Relaxed structures: Pnma La2TiO5(001) on P4mm BaTiO3(110)

1 cell of La2TiO5(001) on 2 of BaTiO3(110), with [010] along [001]; the film is strained by +3.0% and +2.3% in the plane and −2.8% along its normal. The learned potential PET-MAD placed the film on the substrate, for up to three pairs of terminations. DFT then relaxed up to 6 Å on each side of the interface, with the rest of the substrate held and the rest of the film rigid, and the same atoms of each slab alone.

The interface (14 Ba, 16 La, 82 O and 22 Ti atoms), relaxed in r2SCAN+rVV10:
134
Lattice="4.0379 0 0 0 11.2463 0 0 0 56" pbc="T T F"
O 1.973 1.396 7.473
O 1.973 7.019 7.473
Ba 4.036 5.618 8.495
Ba 4.036 11.241 8.495
Ti 2.059 2.592 8.737
O 3.964 2.929 8.656
Ti 2.059 8.215 8.737
O 3.964 8.552 8.656
O 1.956 4.353 9.98
O 1.956 9.976 9.98
O 1.985 1.456 10.144
O 1.985 7.079 10.144
O 3.947 5.612 11.448
O 3.947 11.236 11.448
Ba 0.016 2.79 11.493
Ti 2.103 5.542 11.45
Ba 0.016 8.413 11.493
Ti 2.103 11.165 11.45
O 1.974 1.406 12.876
O 1.974 4.217 12.876
O 1.974 7.029 12.876
O 1.974 9.841 12.876
Ba 0.013 0 14.282
Ti 2.087 2.812 14.282
O 3.953 2.812 14.282
Ba 0.013 5.623 14.282
Ti 2.087 8.435 14.282
O 3.953 8.435 14.282
O 1.974 1.406 15.687
O 1.974 4.217 15.687
O 1.974 7.029 15.687
O 1.974 9.841 15.687
Ti 2.087 0 17.093
O 3.953 0 17.093
Ba 0.013 2.812 17.093
Ti 2.087 5.623 17.093
O 3.953 5.623 17.093
Ba 0.013 8.435 17.093
O 1.974 1.406 18.499
O 1.974 4.217 18.499
O 1.974 7.029 18.499
O 1.974 9.841 18.499
Ba 0.013 0 19.905
Ti 2.087 2.812 19.905
O 3.953 2.812 19.905
Ba 0.013 5.623 19.905
Ti 2.087 8.435 19.905
O 3.953 8.435 19.905
O 1.972 7.073 21.242
O 1.97 4.208 21.311
O 1.985 9.906 21.328
O 1.964 1.443 21.355
Ti 2.069 5.575 22.748
O 3.965 5.607 22.706
Ba 0.004 8.411 22.67
Ti 2.088 11.207 22.7
O 3.949 0.068 22.785
Ba 0.006 2.816 22.775
O 1.981 7.076 23.946
O 1.968 9.921 24.087
O 1.985 4.32 24.186
O 1.98 1.531 24.324
Ba 4.028 5.607 25.419
Ti 2.017 8.372 25.484
O 4.004 8.412 25.468
Ba 4.025 11.131 25.582
Ti 2.004 2.55 25.888
O 3.983 2.927 26.109
O 1.988 6.929 26.596
O 1.989 9.601 26.944
O 1.994 1.155 26.959
O 1.922 3.74 27.635
La 0.009 8.173 27.96
Ti 0.075 3.39 28.15
O 0.036 1.927 29.142
O 2.031 7.697 29.104
La 2.018 0.146 29.255
O 3.991 4.695 29.44
O 0.007 10.088 29.458
La 1.969 5.953 30.362
O 3.965 7.252 31.147
Ti 3.838 9.059 31.14
O 2.056 9.643 31.18
O 2.025 1.337 31.325
La 4.035 2.701 31.706
O 2.02 4.197 32.067
O 0.004 9.532 32.872
La 2.023 11.04 33.19
O 0.005 1.194 33.593
O 0.004 4.183 33.863
Ti 2.027 4.64 33.906
O 2.024 6.322 34.471
La 0.004 7.955 34.819
O 2.023 9.25 34.987
O 2.023 3.625 35.484
La 0.005 2.328 35.65
O 2.023 0.703 36.006
O 0.005 9.808 36.61
Ti 2.027 10.267 36.568
O 0.008 6.822 36.876
La 2.025 5.418 37.277
O 0.005 3.912 37.595
O 2.024 9.925 38.403
La 0.006 8.413 38.717
O 2.024 7.014 39.119
Ti 0.004 3.563 39.429
O 2.025 4.021 39.387
O 0.005 1.878 39.982
La 2.026 0.249 40.355
O 0.006 10.199 40.521
O 0.004 4.575 41.014
La 2.025 5.875 41.176
O 0.004 7.5 41.547
Ti 0 9.184 42.103
O 2.023 9.64 42.142
O 2.022 1.386 42.415
La 0.005 2.79 42.816
O 2.023 4.299 43.132
O 0.009 9.535 43.941
La 2.03 11.063 44.248
O 0.004 1.214 44.62
O 4.01 4.239 44.882
Ti 2.193 4.675 44.927
O 2.072 6.387 45.49
La 0.03 7.824 45.995
O 2.041 9.299 46.253
O 2.007 3.65 46.486
La 4.037 2.358 46.778
O 2.013 0.742 46.922
Ti 1.91 10.397 47.646
O 0.076 6.685 47.84
O 0.121 10.237 48.043
La 1.937 5.214 48.257
O 0.03 3.909 48.528

The strained slab of Pnma La2TiO5(001) alone (16 La, 40 O and 8 Ti atoms), relaxed in r2SCAN+rVV10:
64
Lattice="4.0379 0 0 0 11.2463 0 0 0 34.56" pbc="T T F"
O 2.026 9.905 6.815
La 0.022 8.582 7.094
O 1.905 3.594 7.217
O 2.001 7.123 7.441
Ti 0.106 3.438 7.623
O 0.012 1.855 8.376
La 2.028 0.234 8.527
O 0.017 10.222 8.846
O 4.024 4.537 9.022
La 1.996 5.997 9.315
O 3.996 7.434 9.775
Ti 3.873 9.148 10.366
O 2.047 9.546 10.393
O 2.022 1.379 10.677
La 4.033 2.778 11.036
O 2.017 4.324 11.332
O 0.002 9.547 12.153
La 2.021 11.056 12.471
O 0.003 1.21 12.874
O 0.002 4.198 13.143
Ti 2.024 4.656 13.186
O 2.022 6.337 13.751
La 0.002 7.97 14.1
O 2.021 9.265 14.268
O 2.021 3.641 14.764
La 0.003 2.343 14.931
O 2.021 0.718 15.286
Ti 2.025 10.283 15.848
O 0.002 9.824 15.89
O 0.005 6.838 16.157
La 2.022 5.433 16.558
O 0.003 3.927 16.875
O 2.021 9.941 17.683
La 0.004 8.429 17.998
O 2.022 7.029 18.399
Ti 0.002 3.579 18.71
O 2.022 4.037 18.667
O 0.003 1.893 19.262
La 2.024 0.264 19.635
O 0.004 10.214 19.802
O 0.002 4.59 20.294
La 2.022 5.89 20.456
O 0.001 7.516 20.828
Ti 4.035 9.2 21.384
O 2.021 9.656 21.422
O 2.02 1.401 21.695
La 0.003 2.806 22.097
O 2.021 4.314 22.412
O 0.007 9.551 23.221
La 2.027 11.079 23.529
O 0.002 1.23 23.9
O 4.008 4.254 24.163
Ti 2.191 4.69 24.207
O 2.07 6.402 24.77
La 0.028 7.839 25.275
O 2.039 9.315 25.534
O 2.004 3.665 25.766
La 4.034 2.374 26.059
O 2.01 0.757 26.202
Ti 1.907 10.412 26.927
O 0.073 6.7 27.12
O 0.119 10.252 27.323
La 1.934 5.23 27.538
O 0.028 3.924 27.809

The interface (14 Ba, 16 La, 82 O and 22 Ti atoms), relaxed in r2SCAN+rVV10:
134
Lattice="4.0379 0 0 0 11.2463 0 0 0 56" pbc="T T F"
O 1.973 1.396 6.766
O 1.973 7.019 6.766
Ba 4.036 5.618 7.787
Ba 4.036 11.241 7.787
O 3.964 2.929 7.948
O 3.964 8.552 7.948
Ti 2.059 2.592 8.03
Ti 2.059 8.215 8.03
O 1.956 4.353 9.272
O 1.956 9.976 9.272
O 1.985 1.456 9.436
O 1.985 7.079 9.436
Ti 2.103 5.542 10.742
O 3.947 5.612 10.74
Ti 2.103 11.165 10.742
O 3.947 11.236 10.74
Ba 0.016 2.79 10.786
Ba 0.016 8.413 10.786
O 1.974 1.406 12.168
O 1.974 4.217 12.168
O 1.974 7.029 12.168
O 1.974 9.841 12.168
Ba 0.013 0 13.574
Ti 2.087 2.812 13.574
O 3.953 2.812 13.574
Ba 0.013 5.623 13.574
Ti 2.087 8.435 13.574
O 3.953 8.435 13.574
O 1.974 1.406 14.98
O 1.974 4.217 14.98
O 1.974 7.029 14.98
O 1.974 9.841 14.98
Ti 2.087 0 16.385
O 3.953 0 16.385
Ba 0.013 2.812 16.385
Ti 2.087 5.623 16.385
O 3.953 5.623 16.385
Ba 0.013 8.435 16.385
O 1.974 1.406 17.791
O 1.974 4.217 17.791
O 1.974 7.029 17.791
O 1.974 9.841 17.791
Ba 0.013 0 19.197
Ti 2.087 2.812 19.197
O 3.953 2.812 19.197
Ba 0.013 5.623 19.197
Ti 2.087 8.435 19.197
O 3.953 8.435 19.197
O 1.963 1.457 20.607
O 1.972 4.229 20.644
O 1.972 7.064 20.579
O 1.981 9.887 20.584
O 3.948 0.054 22
Ba 0.012 2.83 22.024
O 3.944 5.629 22.049
Ba 0.011 8.428 21.968
Ti 2.104 11.202 21.971
Ti 2.091 5.597 22.063
O 1.967 7.074 23.337
O 1.96 9.925 23.333
O 1.989 1.454 23.472
O 1.962 4.346 23.552
Ti 2.046 8.429 24.728
O 3.981 8.475 24.725
Ti 2.06 2.642 24.836
Ba 0.002 0.032 24.927
O 3.959 2.974 24.907
Ba 4.032 5.654 24.896
O 1.979 7.179 26.063
O 1.969 9.825 26.116
O 1.967 1.587 26.278
La 0.015 8.4 27.266
O 3.966 10.989 27.653
Ti 2.052 10.849 27.871
O 4.01 6.665 28.502
O 2.014 9.309 28.852
La 3.942 2.235 29.024
O 1.927 0.807 29.194
O 1.918 3.488 29.313
La 3.827 7.209 30.55
O 3.929 4.289 30.861
Ti 1.76 4.495 30.856
O 3.938 1.062 31.101
O 1.822 6.325 31.157
La 1.909 10.874 31.379
O 3.929 9.328 31.77
O 1.906 3.987 32.595
La 3.925 2.478 32.913
O 1.907 1.078 33.316
Ti 3.928 8.878 33.629
O 1.906 9.335 33.585
O 3.926 7.197 34.193
La 1.906 5.564 34.542
O 3.925 4.268 34.71
O 3.925 9.893 35.206
La 1.907 11.19 35.373
O 3.925 1.569 35.729
Ti 3.929 3.251 36.29
O 1.907 3.71 36.333
O 1.909 6.696 36.599
La 3.926 8.101 37
O 1.907 9.606 37.318
O 3.925 3.593 38.126
La 1.908 5.105 38.44
O 3.926 6.504 38.842
O 3.926 9.497 39.109
Ti 1.906 9.955 39.152
O 1.907 0.394 39.705
La 3.928 2.023 40.078
O 1.908 3.319 40.244
O 1.906 8.943 40.737
La 3.926 7.644 40.898
O 1.905 6.018 41.27
Ti 1.902 4.334 41.826
O 3.925 3.878 41.865
O 3.924 0.886 42.137
La 1.907 10.728 42.539
O 3.925 9.219 42.854
O 1.908 3.952 43.65
La 3.926 2.493 43.971
O 1.907 1.034 44.372
O 1.895 9.285 44.629
Ti 3.971 8.83 44.68
O 3.937 7.06 44.91
La 1.912 5.725 45.561
O 3.933 4.239 45.832
O 3.923 9.939 46.187
La 1.908 11.137 46.326
O 3.928 1.516 46.665
Ti 3.905 3.172 47.296
O 1.923 3.401 47.478
O 1.893 6.3 47.714
O 3.931 3.887 49.142
La 1.912 4.916 49.263

The strained slab of Pnma La2TiO5(001) alone (16 La, 40 O and 8 Ti atoms), relaxed in r2SCAN+rVV10:
64
Lattice="4.0379 0 0 0 11.2463 0 0 0 38.4" pbc="T T F"
La 3.945 8.287 7.696
O 1.926 9.37 7.786
O 3.951 6.89 9.21
O 3.946 9.823 9.471
Ti 1.925 10.054 9.623
O 1.918 0.485 10.238
La 3.931 2.067 10.644
O 1.906 3.279 10.746
O 1.929 8.973 11.085
La 3.957 7.509 11.38
O 1.95 6.187 12.027
O 3.91 3.948 12.299
Ti 2.005 4.402 12.252
O 3.934 0.906 12.573
La 1.916 10.712 12.962
O 3.936 9.24 13.262
O 1.913 3.991 14.069
La 3.931 2.482 14.387
O 1.913 1.082 14.79
Ti 3.935 8.882 15.103
O 1.912 9.339 15.059
O 3.932 7.201 15.667
La 1.913 5.568 16.016
O 3.931 4.272 16.184
O 3.931 9.897 16.68
La 1.913 11.194 16.847
O 3.931 1.573 17.203
Ti 3.936 3.255 17.764
O 1.913 3.714 17.807
O 1.916 6.7 18.073
La 3.933 8.105 18.474
O 1.913 9.61 18.792
O 3.932 3.597 19.6
La 1.915 5.109 19.914
O 3.932 6.508 20.316
O 3.933 9.501 20.584
Ti 1.912 9.959 20.626
O 1.913 0.398 21.179
La 3.934 2.027 21.552
O 1.914 3.323 21.718
O 1.913 8.947 22.211
La 3.933 7.648 22.372
O 1.912 6.022 22.744
O 3.932 3.882 23.339
Ti 1.908 4.338 23.3
O 3.93 0.89 23.612
La 1.913 10.732 24.013
O 3.931 9.223 24.328
O 1.914 3.956 25.124
La 3.933 2.497 25.445
O 1.914 1.038 25.846
O 1.901 9.289 26.103
Ti 3.977 8.834 26.154
O 3.943 7.064 26.384
La 1.918 5.729 27.035
O 3.939 4.243 27.306
O 3.93 9.943 27.662
La 1.915 11.141 27.8
O 3.934 1.52 28.14
Ti 3.911 3.176 28.77
O 1.929 3.405 28.952
O 1.9 6.304 29.188
O 3.937 3.891 30.616
La 1.918 4.92 30.737

The interface (14 Ba, 16 La, 82 O and 22 Ti atoms), relaxed in r2SCAN+rVV10:
134
Lattice="4.0379 0 0 0 11.2463 0 0 0 60.48" pbc="T T F"
O 1.973 1.396 7.7
O 1.973 7.019 7.7
Ba 4.036 5.618 8.722
Ba 4.036 11.241 8.722
O 3.964 2.929 8.883
O 3.964 8.552 8.883
Ti 2.059 2.592 8.964
Ti 2.059 8.215 8.964
O 1.956 4.353 10.207
O 1.956 9.976 10.207
O 1.985 1.456 10.371
O 1.985 7.079 10.371
Ba 0.016 2.79 11.72
Ti 2.103 5.542 11.677
O 3.947 5.612 11.675
Ba 0.016 8.413 11.72
Ti 2.103 11.165 11.677
O 3.947 11.236 11.675
O 1.974 1.406 13.103
O 1.974 4.217 13.103
O 1.974 7.029 13.103
O 1.974 9.841 13.103
Ba 0.013 0 14.509
Ti 2.087 2.812 14.509
O 3.953 2.812 14.509
Ba 0.013 5.623 14.509
Ti 2.087 8.435 14.509
O 3.953 8.435 14.509
O 1.974 1.406 15.914
O 1.974 4.217 15.914
O 1.974 7.029 15.914
O 1.974 9.841 15.914
Ti 2.087 0 17.32
O 3.953 0 17.32
Ba 0.013 2.812 17.32
Ti 2.087 5.623 17.32
O 3.953 5.623 17.32
Ba 0.013 8.435 17.32
O 1.974 1.406 18.726
O 1.974 4.217 18.726
O 1.974 7.029 18.726
O 1.974 9.841 18.726
Ba 0.013 0 20.132
Ti 2.087 2.812 20.132
O 3.953 2.812 20.132
Ba 0.013 5.623 20.132
Ti 2.087 8.435 20.132
O 3.953 8.435 20.132
O 1.966 1.44 21.512
O 1.974 7.045 21.531
O 1.974 9.854 21.548
O 1.975 4.233 21.56
Ti 2.082 0.008 22.948
O 3.951 0.034 22.937
Ba 0.025 2.822 22.946
Ba 0.006 8.441 22.904
Ti 2.115 5.57 22.958
O 3.941 5.625 22.976
O 1.987 1.463 24.302
O 1.965 7.045 24.305
O 1.97 4.271 24.4
O 1.955 9.988 24.389
Ti 2.038 8.287 25.633
Ba 4.013 0.013 25.674
O 3.966 8.592 25.67
Ti 2.119 2.821 25.764
O 3.971 2.827 25.846
Ba 0.002 5.709 26.071
O 1.876 1.361 27.046
O 1.961 7.262 27.027
O 1.923 4.032 27.259
La 0.443 2.646 28.372
O 2.44 2.245 29.675
O 0.43 2.961 31.394
Ti 2.238 2.383 31.452
O 2.313 0.746 32.229
La 0.352 10.323 32.446
O 2.377 9.115 32.539
O 2.417 3.469 33.043
La 0.384 4.633 33.254
O 2.378 6.211 33.657
Ti 2.341 7.963 34.026
O 0.373 8.436 34.089
O 0.352 0.182 34.412
La 2.385 1.573 34.749
O 0.37 3.111 35.063
O 2.384 8.312 35.881
La 0.365 9.82 36.199
O 2.385 11.22 36.602
O 2.384 2.963 36.871
Ti 0.368 3.42 36.915
O 0.366 5.101 37.479
La 2.384 6.734 37.828
O 0.365 8.03 37.996
O 0.365 2.405 38.492
La 2.385 1.108 38.659
O 0.365 10.729 39.015
O 2.385 8.588 39.619
Ti 0.369 9.047 39.576
O 2.387 5.602 39.885
La 0.366 4.197 40.286
O 2.385 2.692 40.604
O 0.366 8.705 41.412
La 2.386 7.193 41.726
O 0.366 5.794 42.128
Ti 2.384 2.343 42.438
O 0.366 2.801 42.396
O 2.385 0.658 42.991
La 0.368 10.275 43.364
O 2.385 8.979 43.53
O 2.384 3.355 44.023
La 0.366 4.654 44.184
O 2.383 6.28 44.556
Ti 2.38 7.964 45.112
O 0.365 8.42 45.151
O 0.364 0.166 45.423
La 2.385 1.57 45.825
O 0.365 3.079 46.14
O 2.384 8.273 46.961
La 0.366 9.818 47.292
O 2.385 11.232 47.635
O 2.378 2.953 47.924
Ti 0.393 3.445 47.988
O 0.375 5.198 48.282
La 2.386 6.771 48.785
O 0.366 7.97 48.978
O 0.364 2.306 49.485
La 2.386 1.105 49.605
O 0.364 10.68 49.785
O 2.384 8.482 50.63
Ti 0.364 9.092 50.617
O 0.342 6.673 52.407
O 0.366 9.343 52.377
La 2.383 7.657 52.796

The strained slab of Pnma La2TiO5(001) alone (16 La, 40 O and 8 Ti atoms), relaxed in r2SCAN+rVV10:
64
Lattice="4.0379 0 0 0 11.2463 0 0 0 38.4" pbc="T T F"
La 0.386 3.824 7.453
O 2.401 2.151 7.807
O 2.392 4.817 7.853
Ti 2.398 2.316 9.584
O 0.384 2.909 9.584
O 2.393 0.706 10.39
La 0.37 10.291 10.639
O 2.384 9.083 10.735
O 2.405 3.425 11.21
La 0.388 4.634 11.442
O 2.431 6.175 11.914
Ti 2.478 7.939 12.231
O 0.35 8.416 12.286
O 0.374 0.179 12.59
La 2.395 1.584 12.928
O 0.377 3.119 13.251
O 2.392 8.32 14.071
La 0.373 9.829 14.39
O 2.393 11.229 14.793
O 2.392 2.971 15.062
Ti 0.376 3.429 15.105
O 0.373 5.11 15.67
La 2.392 6.743 16.018
O 0.372 8.038 16.186
O 0.372 2.413 16.683
La 2.393 1.116 16.849
O 0.373 10.737 17.205
O 2.392 8.597 17.809
Ti 0.377 9.056 17.767
O 2.395 5.611 18.076
La 0.374 4.206 18.476
O 2.392 2.7 18.794
O 0.373 8.713 19.602
La 2.394 7.202 19.916
O 0.374 5.802 20.318
Ti 2.391 2.352 20.629
O 0.374 2.809 20.586
O 2.392 0.666 21.181
La 0.376 10.284 21.554
O 2.393 8.987 21.721
O 2.392 3.363 22.213
La 0.374 4.663 22.375
O 2.391 6.288 22.747
Ti 2.387 7.973 23.303
O 0.373 8.429 23.341
O 0.372 0.174 23.614
La 2.393 1.579 24.016
O 0.373 3.087 24.331
O 2.392 8.282 25.151
La 0.374 9.827 25.482
O 2.392 11.24 25.825
O 2.386 2.961 26.114
Ti 0.401 3.453 26.178
O 0.383 5.206 26.473
La 2.394 6.78 26.975
O 0.374 7.978 27.168
O 0.372 2.315 27.675
La 2.393 1.114 27.796
O 0.372 10.688 27.976
O 2.392 8.491 28.821
Ti 0.372 9.101 28.807
O 0.349 6.682 30.598
O 0.374 9.352 30.568
La 2.391 7.666 30.987
